Relaxed structures: Ni(111) on CaO(110) (rock salt structure)

The metal film is strained to fit the substrate, and the learned potential PET-MAD placed it. DFT then relaxed the substrate's upper half and the film's two nearest planes, with the rest of the film rigid.

The substrate's slab alone (25 Ca and 25 O atoms), relaxed in r2SCAN+rVV10:
50
Lattice="0 4.7797 0 -16.8989 0 0 0 0 25.9889" pbc="T T F"
Ca -15.212 2.391 5.5
Ca -11.832 2.391 5.5
Ca -8.452 2.391 5.5
Ca -5.073 2.391 5.5
Ca -1.693 2.391 5.5
O -15.208 4.779 5.531
O -11.828 4.779 5.531
O -8.449 4.779 5.531
O -5.069 4.779 5.531
O -1.689 4.779 5.531
O -13.52 2.39 7.043
O -10.14 2.39 7.043
O -6.76 2.39 7.043
O -3.381 2.39 7.043
O -0.001 2.39 7.043
Ca -13.518 4.778 7.042
Ca -10.139 4.778 7.042
Ca -6.759 4.778 7.042
Ca -3.379 4.778 7.042
Ca 0.001 4.778 7.042
O -15.209 0 8.796
O -11.829 0 8.796
O -8.45 0 8.796
O -5.07 0 8.796
O -1.69 0 8.796
Ca -15.209 2.39 8.796
Ca -11.829 2.39 8.796
Ca -8.45 2.39 8.796
Ca -5.07 2.39 8.796
Ca -1.69 2.39 8.796
Ca -16.897 0.001 10.551
Ca -13.518 0.001 10.551
Ca -10.138 0.001 10.551
Ca -6.758 0.001 10.551
Ca -3.378 0.001 10.551
O -13.52 2.39 10.555
O -10.14 2.39 10.555
O -6.761 2.39 10.555
O -3.381 2.39 10.555
O -0.001 2.39 10.555
Ca -15.21 2.395 12.093
Ca -11.831 2.395 12.093
Ca -8.451 2.395 12.093
Ca -5.071 2.395 12.093
Ca -1.691 2.395 12.093
O -15.21 4.771 12.06
O -11.831 4.771 12.06
O -8.451 4.771 12.06
O -5.071 4.771 12.06
O -1.691 4.771 12.06

The strained film alone (64 Ni atoms), relaxed in r2SCAN+rVV10:
64
Lattice="0 4.7797 0 -16.8989 0 0 0 0 25.9889" pbc="T T F"
Ni -16.095 0.303 14.357
Ni -11.87 0.303 14.357
Ni -7.645 0.303 14.357
Ni -3.42 0.303 14.357
Ni -13.982 1.498 14.357
Ni -9.757 1.498 14.357
Ni -5.533 1.498 14.357
Ni -1.308 1.498 14.357
Ni -16.095 2.693 14.357
Ni -11.87 2.693 14.357
Ni -7.645 2.693 14.357
Ni -3.42 2.693 14.357
Ni -13.982 3.888 14.357
Ni -9.757 3.888 14.357
Ni -5.533 3.888 14.357
Ni -1.308 3.888 14.357
Ni -14.705 0.303 16.36
Ni -10.48 0.303 16.36
Ni -6.256 0.303 16.36
Ni -2.031 0.303 16.36
Ni -16.817 1.498 16.36
Ni -12.593 1.498 16.36
Ni -8.368 1.498 16.36
Ni -4.143 1.498 16.36
Ni -14.705 2.693 16.36
Ni -10.48 2.693 16.36
Ni -6.256 2.693 16.36
Ni -2.031 2.693 16.36
Ni -16.817 3.888 16.36
Ni -12.593 3.888 16.36
Ni -8.368 3.888 16.36
Ni -4.143 3.888 16.36
Ni -13.312 0.302 18.375
Ni -9.088 0.302 18.375
Ni -4.863 0.302 18.375
Ni -0.638 0.302 18.375
Ni -15.425 1.497 18.375
Ni -11.2 1.497 18.375
Ni -6.975 1.497 18.375
Ni -2.75 1.497 18.375
Ni -13.312 2.692 18.375
Ni -9.088 2.692 18.375
Ni -4.863 2.692 18.375
Ni -0.638 2.692 18.375
Ni -15.425 3.887 18.375
Ni -11.2 3.887 18.375
Ni -6.975 3.887 18.375
Ni -2.75 3.887 18.375
Ni -16.129 0.302 20.377
Ni -11.904 0.302 20.377
Ni -7.679 0.302 20.377
Ni -3.455 0.302 20.377
Ni -14.016 1.497 20.377
Ni -9.792 1.497 20.377
Ni -5.567 1.497 20.377
Ni -1.342 1.497 20.377
Ni -16.129 2.692 20.377
Ni -11.904 2.692 20.377
Ni -7.679 2.692 20.377
Ni -3.455 2.692 20.377
Ni -14.016 3.887 20.377
Ni -9.792 3.887 20.377
Ni -5.567 3.887 20.377
Ni -1.342 3.887 20.377
